Relaxed structures: Pm-3m Ca3PN(110) on I-42d SiO2(110)

3 cells of Ca3PN(110) on 4 of SiO2(110), with [1-10] along [1-10]; the film is strained by +4.0% and +3.6% in the plane and −1.8% along its normal. The learned potential PET-MAD placed the film on the substrate, for up to three pairs of terminations. DFT then relaxed up to 6 Å on each side of the interface, with the rest of the substrate held and the rest of the film rigid, and the same atoms of each slab alone.

The interface (63 Ca, 21 N, 88 O, 21 P and 44 Si atoms), relaxed in r2SCAN+rVV10:
237
Lattice="4.7502 5.0174 0 -10.5995 10.0349 0 0 0 53.76" pbc="T T F"
O 0.726 2.079 6.737
O -4.574 7.096 6.737
O 0.452 7.096 6.737
O -4.848 12.114 6.737
Si 1.906 2.477 7.593
Si -3.394 7.495 7.593
Si 1.631 7.495 7.593
Si -3.669 12.512 7.593
O -2.53 3.944 7.871
O 2.495 3.944 7.871
O -7.83 8.961 7.871
O -2.805 8.961 7.871
O -2.566 6.505 8.559
O 2.459 6.505 8.559
O -7.865 11.522 8.559
O -2.84 11.522 8.559
Si -2.771 4.988 9.082
Si 2.254 4.988 9.082
Si -8.07 10.005 9.082
Si -3.045 10.005 9.082
O -4.275 4.742 9.614
O 0.75 4.742 9.614
O -9.574 9.76 9.614
O -4.549 9.76 9.614
O -1.76 4.736 10.309
O 3.265 4.736 10.309
O -7.06 9.754 10.309
O -2.035 9.754 10.309
Si -5.288 5.017 10.835
Si -0.263 5.017 10.835
Si -10.588 10.035 10.835
Si -5.563 10.035 10.835
O 0.188 1.528 11.323
O -5.112 6.546 11.323
O -0.087 6.546 11.323
O -5.386 11.563 11.323
O 0.05 4.034 12.074
O -5.25 9.051 12.074
O -0.225 9.051 12.074
O -5.524 14.069 12.074
Si -0.137 2.509 12.565
Si -5.437 7.526 12.565
Si -0.412 7.526 12.565
Si -5.712 12.544 12.565
O -1.65 2.238 13.056
O -6.95 7.255 13.056
O -1.925 7.256 13.056
O -7.224 12.273 13.056
O 0.863 2.238 13.802
O -4.437 7.255 13.802
O 0.588 7.255 13.802
O -4.712 12.273 13.802
Si -2.65 2.509 14.293
Si 2.375 2.509 14.293
Si -7.95 7.526 14.293
Si -2.925 7.526 14.293
O -2.462 4.034 14.784
O 2.563 4.034 14.784
O -7.762 9.051 14.784
O -2.737 9.051 14.784
O -2.6 6.543 15.529
O 2.425 6.543 15.529
O -7.899 11.56 15.529
O -2.874 11.56 15.529
Si -2.787 5.017 16.02
Si 2.238 5.017 16.02
Si -8.087 10.035 16.02
Si -3.062 10.035 16.02
O -4.3 4.747 16.511
O 0.725 4.747 16.511
O -9.599 9.764 16.511
O -4.574 9.764 16.511
O -1.787 4.747 17.256
O 3.238 4.747 17.256
O -7.087 9.764 17.256
O -2.062 9.764 17.256
Si 0 0 17.747
Si -5.3 5.017 17.747
Si -0.275 5.017 17.747
Si -5.574 10.035 17.747
O 0.188 1.525 18.238
O -5.112 6.543 18.238
O -0.087 6.543 18.238
O -5.387 11.56 18.238
O 0.05 4.034 18.984
O -5.25 9.051 18.984
O -0.225 9.051 18.984
O -5.524 14.069 18.984
Si -0.137 2.509 19.475
Si -5.437 7.526 19.475
Si -0.412 7.526 19.475
Si -5.712 12.544 19.475
O -6.935 7.083 19.896
O -1.929 7.199 19.93
O -1.643 2.341 20.049
O -7.224 12.408 20.018
O 0.878 2.221 20.704
O 0.589 7.17 20.697
O -4.446 7.298 20.712
O -4.68 12.307 20.691
Si -7.893 7.487 21.12
Si -2.922 7.589 21.128
Si 2.354 2.526 21.26
Si 2.054 7.525 21.284
O -7.419 9.003 21.459
O -2.661 9.147 21.474
O -2.773 4.053 21.784
O 2.392 3.937 22.04
O -7.795 11.443 22.358
O -2.926 11.591 22.443
O 2.588 6.537 22.467
O -2.69 6.699 22.461
Si -7.799 9.874 22.757
Si -2.895 10.019 22.812
Si -2.694 5.133 22.974
Si 2.481 5.099 23.209
O -9.156 9.208 23.308
O -4.282 9.489 23.475
O -1.233 4.944 23.643
O 0.184 7.438 23.901
O -1.806 9.685 23.947
O -6.81 9.738 24.045
O 3.767 4.641 24.1
O -3.864 5.136 24.084
O 1.168 4.98 24.162
O 0.908 1.454 24.414
O -5.608 7.094 24.388
Si -0.177 6.02 24.46
O -5.232 11.736 24.527
Si -9.964 9.914 24.626
Ca -7.458 12.401 24.645
Si -5.286 10.148 24.664
Si -5.407 5.563 24.811
Ca -3.374 7.65 24.794
Ca -7.923 7.712 25.031
Ca -0.345 3.138 25.071
Ca 0.95 8.392 25.937
N -9.478 9.23 26.08
N -5.271 5.189 26.401
P -1.108 6.171 26.473
N -1.816 2.266 26.592
P -4.84 9.45 26.67
P 2.161 2.873 27.082
Ca -0.032 0.964 27.241
Ca 1.543 5.604 27.754
Ca -2.076 9.429 27.927
Ca -5.617 12.659 27.881
Ca -7.661 10.048 27.978
Ca -4.49 6.683 28.104
Ca -1.348 3.76 28.238
N -3.105 8.048 29.571
N -6.576 11.326 29.629
N 0.363 4.768 29.692
P -7.232 7.168 29.683
Ca 2.143 2.988 29.827
P -3.845 3.963 29.837
Ca -1.155 6.616 29.782
Ca -4.809 9.776 29.812
P -0.109 0.387 29.965
Ca -0.726 3.465 31.307
Ca 1.649 5.974 31.307
Ca -4.259 6.81 31.307
Ca -1.884 9.319 31.307
Ca -7.792 10.155 31.307
Ca -5.417 12.664 31.307
Ca -0.147 0.538 32.938
N -1.913 2.211 32.938
P 2.228 3.047 32.938
Ca -3.68 3.883 32.938
N -5.447 5.556 32.938
P -1.305 6.392 32.938
Ca -7.213 7.228 32.938
N -8.98 8.901 32.938
P -4.838 9.737 32.938
Ca -0.726 3.465 34.57
Ca 1.649 5.974 34.57
Ca -4.259 6.81 34.57
Ca -1.884 9.319 34.57
Ca -7.792 10.155 34.57
Ca -5.417 12.664 34.57
P -0.147 0.538 36.201
Ca 2.228 3.047 36.201
P -3.68 3.883 36.201
N 0.462 4.72 36.201
Ca -1.305 6.392 36.201
P -7.213 7.228 36.201
N -3.071 8.065 36.201
Ca -4.838 9.737 36.201
N -6.604 11.409 36.201
Ca -0.726 3.465 37.832
Ca 1.649 5.974 37.832
Ca -4.259 6.81 37.832
Ca -1.884 9.319 37.832
Ca -7.792 10.155 37.832
Ca -5.417 12.664 37.832
Ca -0.147 0.538 39.464
N -1.913 2.211 39.464
P 2.228 3.047 39.464
Ca -3.68 3.883 39.464
N -5.447 5.556 39.464
P -1.305 6.392 39.464
Ca -7.213 7.228 39.464
N -8.98 8.901 39.464
P -4.838 9.737 39.464
Ca -0.726 3.465 41.095
Ca 1.649 5.974 41.095
Ca -4.259 6.81 41.095
Ca -1.884 9.319 41.095
Ca -7.792 10.155 41.095
Ca -5.417 12.664 41.095
P -0.168 0.526 42.563
P -3.702 3.871 42.563
P -7.235 7.216 42.563
Ca 2.225 3.046 42.71
Ca -1.308 6.391 42.71
Ca -4.841 9.736 42.71
N 0.422 4.679 42.756
N -3.111 8.024 42.756
N -6.645 11.369 42.756
Ca -1.025 3.152 43.984
Ca -4.558 6.497 43.984
Ca -8.091 9.842 43.984
Ca 1.268 5.576 44.825
Ca -2.265 8.921 44.825
Ca -5.799 12.266 44.825
Ca -0.256 0.43 45.667
Ca -3.789 3.775 45.667
Ca -7.322 7.12 45.667
P 1.89 2.698 45.796
P -1.643 6.043 45.796
P -5.177 9.388 45.796
N -1.952 2.177 45.856
N -5.486 5.521 45.856
N -9.019 8.866 45.856
Ca -0.684 3.519 47.088
Ca -4.217 6.864 47.088
Ca -7.751 10.209 47.088

The strained slab of Pm-3m Ca3PN(110) alone (63 Ca, 21 N and 21 P atoms), relaxed in r2SCAN+rVV10:
105
Lattice="4.7502 5.0174 0 -10.5995 10.0349 0 0 0 35.84" pbc="T T F"
Ca -0.626 3.542 7.023
Ca -4.159 6.887 7.023
Ca -7.692 10.232 7.023
N -1.917 2.179 8.217
N -5.45 5.524 8.217
N -8.983 8.869 8.217
P 1.92 2.695 8.296
P -1.612 6.039 8.296
P -5.146 9.384 8.296
Ca -0.231 0.42 8.407
Ca -3.764 3.765 8.407
Ca -7.297 7.11 8.407
Ca 1.297 5.572 9.311
Ca -2.236 8.917 9.311
Ca -5.77 12.262 9.311
Ca -1.013 3.132 10.115
Ca -4.546 6.477 10.116
Ca -8.08 9.822 10.116
N 0.427 4.652 11.342
N -3.106 7.997 11.342
N -6.639 11.342 11.342
Ca 2.24 3.028 11.409
Ca -1.293 6.373 11.409
Ca -4.827 9.718 11.408
P -0.17 0.484 11.507
P -3.703 3.829 11.507
P -7.237 7.174 11.508
Ca -0.712 3.447 13.026
Ca 1.663 5.956 13.026
Ca -4.245 6.792 13.026
Ca -1.87 9.301 13.026
Ca -7.778 10.137 13.026
Ca -5.403 12.646 13.026
Ca -0.133 0.52 14.658
N -1.899 2.193 14.658
P 2.242 3.029 14.658
Ca -3.666 3.865 14.658
N -5.433 5.538 14.658
P -1.291 6.374 14.658
Ca -7.199 7.21 14.658
N -8.966 8.883 14.658
P -4.824 9.719 14.658
Ca -0.712 3.447 16.289
Ca 1.663 5.956 16.289
Ca -4.245 6.792 16.289
Ca -1.87 9.301 16.289
Ca -7.778 10.137 16.289
Ca -5.403 12.646 16.289
P -0.133 0.52 17.92
Ca 2.242 3.029 17.92
P -3.666 3.865 17.92
N 0.476 4.702 17.92
Ca -1.291 6.374 17.92
P -7.199 7.21 17.92
N -3.058 8.047 17.92
Ca -4.824 9.719 17.92
N -6.591 11.392 17.92
Ca -0.712 3.447 19.552
Ca 1.663 5.956 19.552
Ca -4.245 6.792 19.552
Ca -1.87 9.301 19.552
Ca -7.778 10.137 19.552
Ca -5.403 12.646 19.552
Ca -0.133 0.52 21.183
N -1.899 2.193 21.183
P 2.242 3.029 21.183
Ca -3.666 3.865 21.183
N -5.433 5.538 21.183
P -1.291 6.374 21.183
Ca -7.199 7.21 21.183
N -8.966 8.883 21.183
P -4.824 9.719 21.183
Ca -0.712 3.447 22.814
Ca 1.663 5.956 22.814
Ca -4.245 6.792 22.814
Ca -1.87 9.301 22.814
Ca -7.778 10.137 22.814
Ca -5.403 12.646 22.814
P -0.155 0.508 24.282
P -3.688 3.853 24.282
P -7.221 7.198 24.282
Ca 2.239 3.028 24.429
Ca -1.294 6.373 24.429
Ca -4.827 9.718 24.429
N 0.436 4.661 24.475
N -3.098 8.006 24.475
N -6.631 11.351 24.475
Ca -1.011 3.134 25.703
Ca -4.544 6.479 25.703
Ca -8.078 9.824 25.703
Ca 1.281 5.558 26.545
Ca -2.252 8.903 26.545
Ca -5.785 12.248 26.545
Ca -0.242 0.412 27.386
Ca -3.775 3.757 27.386
Ca -7.308 7.102 27.386
P 1.903 2.68 27.515
P -1.63 6.025 27.515
P -5.163 9.37 27.515
N -1.939 2.159 27.576
N -5.472 5.503 27.576
N -9.005 8.849 27.576
Ca -0.67 3.501 28.807
Ca -4.204 6.846 28.807
Ca -7.737 10.191 28.807
